Relaxed structures from a DFT study of the reaction Ti-O + H2 → Ti-H + H-O of one molecule with one Ti-O bond in amorphous TiO2

They can include metastable forms, forms that only their symmetry keeps from distorting, and reference structures, such as a clean host or a free molecule. Many lattices were held, and may come from another functional. Learned potentials proposed many of the starting structures, and made any amorphous part.

A cell of the film with the gas or its products, at a minimum along the reaction's path (2 H, 72 O and 36 Ti atoms), relaxed in r2SCAN+rVV10:
110
Lattice="10.4854 0.1051 0.0141 0.1136 10.9797 0.2415 0.0164 0.2388 10.7109" pbc="T T T"
Ti 2.994 2.438 0.063
O 7.17 3.558 0.135
Ti 5.513 0.35 0.189
O 5.945 7.717 0.243
O 10.317 3.5 0.26
O 4.73 3.178 0.637
O 0.286 7.027 0.56
Ti 2.511 10.555 0.844
O 3.762 0.877 0.936
O 2.343 4.006 0.872
Ti 7.415 8.937 0.932
Ti 3.944 4.975 1.112
O 3.557 6.743 1.19
O 6.598 1.269 1.307
Ti 9.957 10.886 1.431
Ti 4.637 8.156 1.617
O 9.645 1.549 1.813
O 5.744 9.833 1.757
Ti 6.585 3.249 1.858
O 0.065 5.111 2.008
O 8.261 10.322 1.969
O 8.181 7.622 2.092
O 3.034 9.176 2.143
Ti 9.908 3.357 2.207
O 5.543 4.833 2.262
Ti 10.134 7.085 2.381
O 10.479 9.049 2.52
O 1.345 11.01 2.511
O 8.215 3.729 2.607
Ti 6.79 0.266 3.039
O 5.549 7.379 2.973
O 3.17 4.973 3.307
O 6.125 2.213 3.37
O 1.392 7.166 3.403
Ti 1.557 9.169 3.471
O 0.601 2.742 3.631
Ti 1.866 1.327 3.733
O 3.434 2.11 3.715
Ti 4.956 5.673 3.862
O 9.141 6.462 3.882
Ti 7.419 7.506 3.914
O 6.978 9.322 4.102
O 8.104 0.693 4.162
H 9.472 9.423 4.298
O 5.316 0.184 4.446
Ti 2.151 5.883 4.48
H 8.989 9.956 4.519
O 2.482 10.523 4.602
Ti 4.958 2.123 4.808
O 0.478 5.022 4.849
O 6.543 6.035 4.787
O 3.78 6.798 4.837
O 5.078 4.109 5.124
O 0.788 8.936 5.284
O 1.516 1.463 5.599
O 8.309 7.732 5.628
Ti 0.541 3.33 5.734
Ti 9.411 6.071 5.741
Ti 6.156 9.834 5.78
O 6.701 1.926 5.92
O 9.409 2.585 5.926
Ti 8.456 1.084 6.004
O 5.273 8.379 5.977
Ti 9.6 9.002 6.34
Ti 1.624 10.51 6.283
O 2.239 3.673 6.39
O 10.231 10.923 6.416
Ti 6.137 4.897 6.466
O 4.291 1.86 6.6
O 8.009 5.149 6.621
O 2.284 6.323 6.601
O 7.874 10.002 6.58
Ti 3.819 7.452 6.737
O 10.248 7.256 6.85
O 2.881 9.077 6.884
O 10.346 4.822 7.169
O 5.16 6.113 7.325
Ti 2.556 2.231 7.473
Ti 5.98 1.587 7.622
O 2.429 0.217 7.658
O 5.42 10.611 7.663
O 6.052 3.563 7.814
O 7.722 0.833 7.881
Ti 1.063 6.115 7.99
O 0.786 2.242 8.129
O 9.665 9.316 8.249
Ti 8.729 4.869 8.435
Ti 3.867 9.904 8.387
O 7.002 8.3 8.492
O 4.299 8.035 8.573
Ti 7.896 9.894 8.713
O 1.324 7.813 8.812
O 8.852 3.189 8.861
O 3.311 2.916 9.02
O 7.057 5.576 9.063
Ti 5.867 7.075 9.205
O 1.841 5.323 9.411
O 9.879 5.938 9.409
O 5.627 1.825 9.493
Ti 10.276 2.259 9.662
Ti 5.825 3.949 9.72
Ti 0.166 8.605 9.881
O 9.498 0.713 10.139
O 4.812 5.533 10.132
O 3.817 10.206 10.244
O 6.814 10.434 10.195
O 8.786 9.024 10.439
O 1.544 1.52 10.665
Ti 0.627 5.351 10.807
O 1 9.932 10.828

A cell of the film with the gas or its products, at a minimum along the reaction's path (2 H, 72 O and 36 Ti atoms), relaxed in r2SCAN+rVV10:
110
Lattice="10.4854 0.1051 0.0141 0.1136 10.9797 0.2415 0.0164 0.2388 10.7109" pbc="T T T"
Ti 5.468 0.348 0.166
O 10.313 3.523 0.189
O 5.916 7.721 0.258
O 4.688 3.192 0.632
O 0.313 7.079 0.564
O 2.307 4.037 0.829
Ti 2.469 10.621 0.799
O 3.71 0.913 0.928
Ti 7.386 8.938 0.938
Ti 3.912 4.993 1.128
O 3.528 6.764 1.189
O 6.559 1.264 1.279
Ti 9.919 10.902 1.379
Ti 4.621 8.158 1.632
O 9.552 1.554 1.714
Ti 6.581 3.252 1.828
O 5.704 9.838 1.762
O 8.23 10.322 1.945
O 10.494 5.248 1.992
Ti 9.886 3.361 2.111
O 8.18 7.626 2.107
O 2.984 9.183 2.124
O 1.206 0.067 2.173
O 5.539 4.838 2.236
Ti 10.102 7.117 2.379
O 10.469 9.071 2.492
O 8.184 3.74 2.566
Ti 6.782 0.249 3.004
O 5.517 7.388 2.998
O 3.153 4.954 3.228
O 6.125 2.205 3.345
O 0.663 2.71 3.331
Ti 1.556 9.194 3.37
O 1.37 7.159 3.452
Ti 1.835 1.377 3.716
O 3.438 2.109 3.702
Ti 4.964 5.653 3.848
O 9.168 6.507 3.93
Ti 7.426 7.536 3.951
O 8.12 0.681 4.1
O 6.949 9.341 4.09
O 5.29 0.182 4.427
Ti 2.109 5.785 4.443
O 2.301 10.523 4.572
H 9.252 9.439 4.661
Ti 4.958 2.126 4.762
O 6.549 5.982 4.758
O 0.449 4.928 4.939
O 3.749 6.672 4.864
O 5.062 4.088 5.112
O 0.856 8.786 5.435
O 1.53 1.525 5.598
O 8.135 7.652 5.704
O 9.425 2.57 5.798
Ti 9.348 6.026 5.754
H 1.312 8.017 5.842
Ti 6.115 9.841 5.753
Ti 8.455 1.063 5.891
O 6.711 1.916 5.891
O 5.22 8.366 5.897
Ti 0.503 3.361 6.106
Ti 9.458 8.967 6.275
Ti 1.589 10.601 6.34
O 10.238 10.912 6.339
O 2.34 3.746 6.386
Ti 6.106 4.892 6.452
O 4.308 1.856 6.585
O 2.152 6.507 6.553
O 7.809 10.023 6.567
O 7.982 5.088 6.656
Ti 3.827 7.476 6.721
O 10.112 7.237 6.874
O 2.911 9.159 6.865
O 10.307 4.861 7.273
O 5.117 6.112 7.31
Ti 2.676 2.309 7.441
Ti 6.026 1.584 7.612
O 5.41 10.618 7.649
O 2.404 0.291 7.693
O 6.029 3.561 7.802
O 7.732 0.848 7.865
O 0.766 2.398 7.967
Ti 1.018 6.23 8.015
O 9.633 9.434 8.281
Ti 3.851 9.944 8.376
Ti 8.668 4.916 8.5
O 6.985 8.307 8.505
O 4.276 8.059 8.556
Ti 7.889 9.929 8.707
O 8.833 3.213 8.832
O 1.288 7.911 8.764
O 3.345 3.038 9.002
O 7 5.596 9.067
Ti 5.834 7.111 9.209
O 1.817 5.415 9.397
O 9.832 6.019 9.445
O 5.567 1.811 9.468
Ti 10.28 2.294 9.582
Ti 5.746 3.964 9.697
Ti 0.112 8.662 9.871
O 9.502 0.761 10.058
O 4.77 5.555 10.134
O 3.808 10.233 10.239
O 6.795 10.443 10.204
O 1.546 1.549 10.518
O 8.763 9.025 10.465
Ti 2.993 2.728 10.746
O 7.132 3.786 10.794
Ti 0.608 5.412 10.801
O 0.955 9.976 10.8

A cell of the film after the reaction (2 H, 72 O and 36 Ti atoms), relaxed in r2SCAN+rVV10:
110
Lattice="10.4854 0.1051 0.0141 0.1136 10.9797 0.2415 0.0164 0.2388 10.7109" pbc="T T T"
O 7.138 3.573 0.104
Ti 5.503 0.369 0.175
O 10.307 3.517 0.249
O 5.939 7.725 0.24
O 0.268 7.057 0.543
O 4.707 3.198 0.627
O 2.319 4.032 0.831
Ti 2.486 10.611 0.793
O 3.746 0.905 0.909
Ti 7.4 8.946 0.923
Ti 3.92 5.002 1.104
O 3.539 6.774 1.162
O 6.593 1.284 1.284
Ti 9.938 10.918 1.425
Ti 4.635 8.168 1.603
O 5.717 9.847 1.744
O 9.63 1.574 1.813
Ti 6.577 3.263 1.831
O 8.246 10.335 1.948
O 10.528 5.25 2.017
O 8.19 7.645 2.095
O 3.003 9.193 2.132
O 1.241 0.078 2.213
Ti 9.896 3.385 2.197
O 5.546 4.855 2.22
Ti 10.106 7.137 2.361
O 10.486 9.09 2.488
O 8.2 3.752 2.588
Ti 6.792 0.263 3.017
O 5.527 7.401 2.974
O 3.161 4.974 3.214
O 6.099 2.223 3.342
O 1.394 7.196 3.415
Ti 1.578 9.201 3.377
O 0.581 2.755 3.623
Ti 1.817 1.346 3.735
O 3.397 2.094 3.698
Ti 4.971 5.675 3.829
O 9.164 6.541 3.918
Ti 7.429 7.555 3.944
O 8.105 0.702 4.117
O 6.939 9.355 4.089
O 5.277 0.194 4.424
Ti 2.131 5.837 4.412
H 9.247 9.411 4.647
O 2.316 10.517 4.61
O 6.545 5.997 4.74
Ti 4.94 2.126 4.776
O 0.448 5.012 4.847
O 3.762 6.707 4.848
O 5.046 4.1 5.096
O 0.851 8.772 5.444
O 1.53 1.506 5.63
Ti 9.344 6.034 5.74
O 8.118 7.652 5.708
Ti 0.52 3.344 5.784
Ti 6.105 9.853 5.753
Ti 8.442 1.066 5.936
O 6.679 1.92 5.889
O 9.397 2.57 5.9
H 1.304 8.003 5.859
O 5.202 8.389 5.908
Ti 9.443 8.96 6.272
O 10.225 10.909 6.307
O 2.252 3.752 6.379
Ti 6.099 4.887 6.434
Ti 1.575 10.567 6.364
O 2.151 6.497 6.533
O 4.269 1.873 6.582
O 7.972 5.065 6.603
O 7.804 10.023 6.57
Ti 3.82 7.466 6.728
O 10.093 7.229 6.887
O 2.886 9.131 6.89
O 10.312 4.819 7.165
O 5.125 6.117 7.298
Ti 2.574 2.3 7.447
Ti 5.976 1.595 7.602
O 5.391 10.628 7.645
O 2.398 0.263 7.697
O 6.015 3.569 7.792
O 7.71 0.856 7.858
Ti 1.002 6.148 7.985
O 0.774 2.316 8.081
O 9.655 9.469 8.272
Ti 8.691 4.871 8.43
Ti 3.85 9.928 8.382
O 6.997 8.313 8.487
O 4.288 8.048 8.556
Ti 7.895 9.938 8.703
O 1.259 7.851 8.765
O 8.827 3.195 8.855
O 3.32 2.994 8.998
O 7.029 5.586 9.035
Ti 5.864 7.101 9.186
O 1.818 5.38 9.386
O 9.853 5.939 9.404
O 5.594 1.832 9.471
Ti 10.273 2.291 9.633
Ti 5.782 3.969 9.696
Ti 0.121 8.666 9.848
O 9.489 0.753 10.134
O 4.792 5.553 10.117
O 3.807 10.208 10.242
O 6.808 10.456 10.194
O 8.758 9.005 10.437
O 1.548 1.543 10.594
Ti 3.009 2.716 10.745
Ti 0.608 5.385 10.799
O 0.979 9.965 10.805

A cell of the film after the gas was taken out (72 O and 36 Ti atoms), relaxed in r2SCAN+rVV10:
108
Lattice="10.4854 0.1051 0.0141 0.1136 10.9797 0.2415 0.0164 0.2388 10.7109" pbc="T T T"
O 7.176 3.563 0.136
Ti 5.528 0.369 0.218
O 5.921 7.713 0.239
O 10.321 3.499 0.256
O 4.738 3.169 0.642
O 0.277 7.018 0.577
Ti 2.504 10.537 0.836
O 3.76 0.864 0.922
O 2.35 3.994 0.871
Ti 7.385 8.923 0.933
Ti 3.949 4.966 1.117
O 3.549 6.731 1.192
O 6.62 1.275 1.32
Ti 9.943 10.887 1.423
Ti 4.612 8.159 1.623
O 5.726 9.825 1.748
O 9.622 1.551 1.806
Ti 6.601 3.252 1.864
O 0.086 5.104 2.015
O 8.244 10.318 1.954
O 8.168 7.606 2.084
O 3.003 9.175 2.131
Ti 9.917 3.352 2.206
O 5.552 4.831 2.268
Ti 10.121 7.074 2.394
O 10.416 9.05 2.517
O 1.321 11.015 2.501
O 8.228 3.748 2.601
O 5.544 7.388 2.974
Ti 6.88 0.257 3.063
O 3.174 4.97 3.3
O 6.193 2.211 3.392
O 1.37 7.179 3.429
Ti 1.472 9.185 3.469
O 0.615 2.734 3.62
Ti 1.878 1.32 3.724
O 3.46 2.085 3.712
Ti 4.967 5.673 3.865
O 9.116 6.409 3.865
Ti 7.425 7.511 3.895
O 7.038 9.324 4.106
O 8.2 0.635 4.182
O 5.356 0.174 4.433
Ti 2.154 5.874 4.473
O 2.45 10.511 4.602
Ti 4.988 2.113 4.798
O 0.481 5.018 4.848
O 6.536 6.067 4.805
O 3.779 6.785 4.837
O 5.107 4.107 5.118
O 0.613 9.032 5.204
O 1.514 1.467 5.59
O 8.373 7.772 5.575
Ti 0.544 3.332 5.746
Ti 9.429 6.083 5.73
Ti 6.17 9.837 5.78
O 6.721 1.89 5.924
O 9.412 2.588 5.922
Ti 8.481 1.069 6.017
O 5.24 8.409 5.955
Ti 1.606 10.538 6.293
O 2.258 3.679 6.369
Ti 9.587 9.005 6.396
Ti 6.146 4.909 6.469
O 10.235 10.94 6.527
O 4.306 1.864 6.588
O 8.021 5.183 6.617
O 2.276 6.324 6.598
O 7.883 9.991 6.601
Ti 3.803 7.458 6.726
O 10.265 7.266 6.857
O 2.82 9.068 6.874
O 10.354 4.83 7.167
O 5.152 6.12 7.317
Ti 2.577 2.248 7.462
O 2.438 0.234 7.641
Ti 5.989 1.58 7.627
O 5.415 10.608 7.659
O 6.068 3.561 7.806
O 7.723 0.822 7.901
Ti 1.067 6.118 8.002
O 0.799 2.264 8.108
O 9.654 9.282 8.288
Ti 8.734 4.881 8.433
Ti 3.851 9.901 8.372
O 6.99 8.299 8.495
O 4.287 8.036 8.551
Ti 7.886 9.894 8.739
O 1.328 7.809 8.837
O 8.863 3.2 8.852
O 3.329 2.926 9.011
O 7.053 5.578 9.055
Ti 5.855 7.07 9.199
O 1.845 5.314 9.414
O 9.885 5.943 9.412
O 5.635 1.825 9.497
Ti 10.289 2.263 9.648
Ti 5.831 3.943 9.72
Ti 0.157 8.59 9.904
O 9.497 0.727 10.129
O 4.812 5.525 10.132
O 3.771 10.181 10.219
O 6.795 10.431 10.202
O 8.771 9.03 10.455
O 1.546 1.525 10.648
Ti 3.017 2.671 10.764
Ti 0.635 5.344 10.816
O 0.972 9.935 10.84

A cell of the film with the gas or its products, at a minimum along the reaction's path (2 H, 72 O and 36 Ti atoms), relaxed in r2SCAN+rVV10:
110
Lattice="10.7919 -0.0655 -0.2693 -0.0672 10.9667 -0.2822 -0.2748 -0.2858 10.7165" pbc="T T T"
O 10.5 1.447 -0.248
O 9.647 9.44 -0.235
Ti 3.165 10.163 -0.219
O 8.323 5.311 -0.022
O 1.163 6.474 -0.016
O 7.166 10.397 -0.042
O 1.444 10.642 -0.001
O 2.522 2.546 0.127
Ti 7.15 3.388 0.201
Ti 6.588 6.586 0.227
Ti 4.045 3.55 0.382
O 5.91 4.853 0.449
Ti 10.597 10.79 0.498
O 4.155 0.662 0.664
Ti 0.883 2.873 0.705
O 6.729 1.688 0.997
O 5.463 7.712 1.037
O 3.217 6.496 1.32
O 10.305 5.938 1.371
O 3.242 9.347 1.535
O 9.196 0.667 1.806
O 8.187 3.503 1.767
O 7.693 6.9 1.815
O 1.702 4.289 1.898
Ti 1.492 6.216 1.924
Ti 8.75 5.303 2.045
Ti 7.461 -0.091 2.111
O 4.489 3.549 2.178
O 5.749 10.179 2.381
O 0.426 2.298 2.485
Ti 4.896 8.649 2.479
O 0.407 10.255 2.487
O 1.384 7.773 2.859
Ti 9.152 2.18 3.02
O 8.26 9.576 3.002
Ti 2.123 9.59 3.065
O 9.951 4.018 3.2
O 7.414 1.303 3.339
Ti 1.097 3.735 3.613
Ti 7.807 7.698 3.659
O 9.85 7.999 3.76
Ti 10.07 9.916 3.834
Ti 4.455 3.844 3.914
O 1.037 5.616 3.893
O 8.402 5.825 3.874
O 5.931 7.664 3.853
O 3.607 8.559 3.942
O 2.968 0.195 4.014
O 3.782 5.654 4.022
O 10.079 1.024 4.282
O 2.713 3.089 4.431
O 5.023 2.08 4.579
O 8.375 2.94 4.713
Ti 0.652 7.316 4.673
O 1 9.335 4.708
O 5.965 4.483 4.851
Ti 9.466 4.575 5.03
Ti 4.042 7.047 5.026
Ti 6.861 1.736 5.088
Ti 3.292 1.384 5.262
O 7.989 8.162 5.501
O 0.22 3.452 5.609
O 10.284 6.299 5.718
O 2.298 7.201 5.744
H 2.37 9.678 5.696
O 9.72 10.282 5.705
O 7.16 0.142 5.852
Ti 10.561 1.688 5.992
H 2.95 9.966 6.088
O 1.597 1.041 6.191
O 8.338 4.834 6.446
Ti 8.102 9.766 6.451
Ti 6.449 4.723 6.568
O 4.346 0.742 6.722
O 6.503 2.715 6.706
O 4.677 5.945 6.651
Ti 8.915 6.77 7.013
O 9.226 2.197 7.124
O 4.116 8.371 7.157
O 6.974 6.508 7.262
Ti 1.266 10.666 7.304
O 3.583 3.197 7.376
O 0.875 8.828 7.439
O 6.375 9.215 7.61
Ti 2.321 7.805 7.656
Ti 4.657 10.225 7.699
O 8.848 8.454 7.804
Ti 5.175 2.336 7.924
Ti 3.822 4.889 8.061
Ti 5.659 7.462 8.089
O 0.179 0.855 8.244
O 2.272 6.037 8.154
O 5.629 4.231 8.287
O 2.745 10.602 8.335
O 8.402 -0.152 8.545
O 9.633 6.068 8.506
O 5.794 0.659 8.649
Ti 9.213 1.45 8.798
O 4.679 6.462 9.312
Ti 7.945 9.185 9.379
O 7.843 2.485 9.533
O 4.659 9.652 9.494
O 6.97 7.568 9.612
O 2.559 8.129 9.576
O 3.188 4.534 9.901
O 4.984 2.403 9.993
Ti 9.879 5.321 10.123
O -0.288 3.721 10.247
Ti 2.7 6.397 10.259
Ti 5.466 0.411 10.526

A cell of the film after the reaction (2 H, 72 O and 36 Ti atoms), relaxed in r2SCAN+rVV10:
110
Lattice="10.7919 -0.0655 -0.2693 -0.0672 10.9667 -0.2822 -0.2748 -0.2858 10.7165" pbc="T T T"
O 10.517 1.451 -0.247
O 9.883 9.465 -0.169
Ti 3.212 10.161 -0.231
O 8.355 5.274 -0.037
O 1.156 6.517 -0.014
O 7.285 10.352 -0.037
O 2.609 2.517 0.152
Ti 7.179 3.355 0.163
Ti 6.655 6.572 0.249
O 1.584 10.77 0.178
Ti 4.123 3.566 0.355
O 5.949 4.841 0.416
O 4.379 0.505 0.62
Ti 0.951 2.879 0.654
O 6.808 1.606 0.911
O 5.48 7.658 1.035
Ti -0.031 -0.002 1.177
O 10.323 5.901 1.349
O 3.208 6.52 1.322
O 3.301 9.292 1.542
O 8.203 3.468 1.743
O 7.748 6.889 1.791
O 9.214 0.628 1.891
O 1.694 4.294 1.885
Ti 1.49 6.236 1.923
Ti 8.779 5.268 2.017
Ti 7.403 -0.018 2.108
O 4.515 3.582 2.15
O 0.481 2.254 2.427
O 5.784 10.13 2.39
Ti 4.939 8.584 2.506
O 0.45 10.273 2.581
O 1.379 7.779 2.867
Ti 9.118 2.184 3.045
Ti 2.184 9.56 3.009
O 8.228 9.621 3.082
O 9.958 3.966 3.212
O 7.367 1.372 3.32
Ti 1.089 3.696 3.56
Ti 7.849 7.693 3.659
O 9.881 8.06 3.733
O 8.458 5.819 3.834
O 6.003 7.643 3.797
Ti 9.947 9.993 3.847
Ti 4.45 3.907 3.887
O 0.978 5.602 3.883
O 3.694 5.704 3.945
O 2.983 0.173 3.974
O 3.634 8.549 3.979
O 10.101 1.095 4.318
O 2.681 3.111 4.417
O 4.986 2.135 4.516
O 8.336 2.99 4.716
Ti 0.576 7.233 4.676
O 5.956 4.547 4.763
O 1.075 9.311 4.761
Ti 9.424 4.572 5.043
Ti 6.815 1.816 5.102
Ti 3.908 7.007 5.079
Ti 3.273 1.396 5.192
O 8.012 8.079 5.506
H 1.674 9.551 5.499
O 9.622 10.233 5.643
O 0.186 3.505 5.682
O 10.215 6.319 5.743
O 7.185 0.239 5.821
O 2.174 7.183 5.77
Ti 10.588 1.738 6.039
O 1.625 1.061 6.194
O 8.205 4.924 6.405
Ti 7.965 9.754 6.449
H 2.89 10.059 6.403
O 4.436 5.688 6.493
O 4.393 0.868 6.628
Ti 6.302 4.815 6.553
O 6.409 2.814 6.671
Ti 8.733 6.762 6.987
O 9.148 2.16 7.09
O 6.187 9.284 7.145
O 4.018 8.229 7.181
O 6.753 6.59 7.31
Ti 4.498 10.211 7.43
O 3.466 3.124 7.537
O 0.94 9.083 7.54
Ti 2.255 7.812 7.672
Ti 1.549 -0.129 7.758
O 8.717 8.463 7.811
Ti 5.118 2.336 7.927
Ti 3.751 4.863 8.045
O 0.226 1.025 8.23
O 2.203 6.06 8.208
O 5.542 4.27 8.283
Ti 5.647 7.741 8.365
O 5.725 0.621 8.526
O 9.537 6.097 8.501
O 8.397 -0.184 8.573
Ti 9.235 1.437 8.766
O 2.97 -0.176 8.872
O 4.642 6.525 9.27
O 4.877 9.452 9.307
O 7.874 2.488 9.491
Ti 8.191 9.198 9.49
O 2.534 8.178 9.58
O 7.057 7.637 9.697
O 3.184 4.567 9.95
O 5.055 2.371 9.989
Ti 9.904 5.318 10.076
O -0.214 3.73 10.185
Ti 2.704 6.421 10.263
Ti 5.609 0.281 10.363

A cell of the film after the gas was taken out (72 O and 36 Ti atoms), relaxed in r2SCAN+rVV10:
108
Lattice="10.7919 -0.0655 -0.2693 -0.0672 10.9667 -0.2822 -0.2748 -0.2858 10.7165" pbc="T T T"
O 10.587 1.447 -0.267
O 9.619 9.535 -0.249
O 7.007 10.365 -0.11
O 8.343 5.288 -0.008
O 1.136 6.551 0.026
Ti 3.159 10.101 0.018
O 1.499 10.682 0.063
O 2.613 2.576 0.22
Ti 7.194 3.38 0.158
Ti 6.555 6.619 0.223
Ti 4.118 3.64 0.413
O 5.923 4.853 0.428
Ti 10.604 10.809 0.528
O 4.22 0.608 0.784
Ti 0.954 2.879 0.753
O 6.741 1.659 0.946
O 5.454 7.769 1.041
O 3.195 6.53 1.324
O 10.301 5.981 1.412
O 3.235 9.312 1.685
O 9.184 0.658 1.795
O 8.168 3.492 1.764
O 7.679 6.896 1.821
O 1.686 4.345 1.93
Ti 7.387 -0.003 2.017
Ti 8.74 5.303 2.039
Ti 1.501 6.274 1.985
O 4.515 3.634 2.216
O 5.797 10.169 2.446
O 0.45 2.294 2.507
O 0.417 10.207 2.515
Ti 4.931 8.645 2.55
Ti 9.138 2.2 3.023
O 1.432 7.792 3.021
O 8.272 9.581 2.952
O 9.932 4.022 3.184
O 7.386 1.341 3.305
Ti 2.159 9.623 3.303
Ti 1.102 3.764 3.638
Ti 7.838 7.694 3.666
Ti 9.971 9.956 3.707
O 1.027 5.635 3.949
O 8.411 5.838 3.879
O 5.952 7.647 3.857
O 9.874 8.048 3.853
O 2.989 0.266 4.024
Ti 4.477 3.908 3.957
O 3.837 5.699 4.121
O 3.677 8.646 4.074
O 10.034 0.999 4.273
O 2.716 3.152 4.444
O 5.01 2.114 4.607
O 8.409 2.892 4.745
Ti 0.671 7.316 4.788
O 6.035 4.46 4.871
O 1.047 9.475 4.872
Ti 9.464 4.591 5.022
Ti 6.819 1.746 5.066
Ti 4.092 7.118 5.134
Ti 3.219 1.452 5.31
O 7.916 8.187 5.494
O 0.241 3.479 5.571
O 10.287 6.24 5.719
O 9.699 10.225 5.691
O 7.115 0.123 5.823
O 2.323 7.231 5.777
Ti 10.56 1.739 5.955
O 1.524 1.068 6.095
Ti 8.031 9.763 6.444
O 8.388 4.799 6.469
Ti 6.5 4.685 6.6
O 4.27 0.792 6.731
O 6.541 2.682 6.721
O 4.778 5.899 6.687
Ti 0.842 10.3 6.807
O 4.305 8.268 6.969
Ti 8.986 6.757 7.07
O 9.373 2.288 7.218
O 7.065 6.467 7.295
O 0.592 8.462 7.318
O 3.59 3.24 7.364
O 2.588 9.94 7.385
Ti 4.584 10.183 7.531
Ti 2.283 7.981 7.639
O 6.382 9.214 7.719
O 8.819 8.455 7.806
Ti 5.175 2.328 7.914
Ti 5.698 7.402 8.041
O 0.174 0.589 8.121
Ti 3.855 4.911 8.089
O 2.41 6.143 8.173
O 5.669 4.201 8.317
O 8.386 -0.142 8.507
O 9.691 6.053 8.534
O 5.764 0.647 8.563
Ti 9.307 1.382 8.793
O 4.753 6.492 9.341
Ti 7.893 9.187 9.35
O 4.315 9.868 9.302
O 7.927 2.445 9.556
O 7.032 7.543 9.64
O 2.502 8.195 9.611
O 3.189 4.577 9.926
O 4.984 2.397 9.992
Ti 9.894 5.32 10.173
Ti 2.634 6.441 10.236
O -0.214 3.752 10.32
Ti 5.399 0.442 10.443
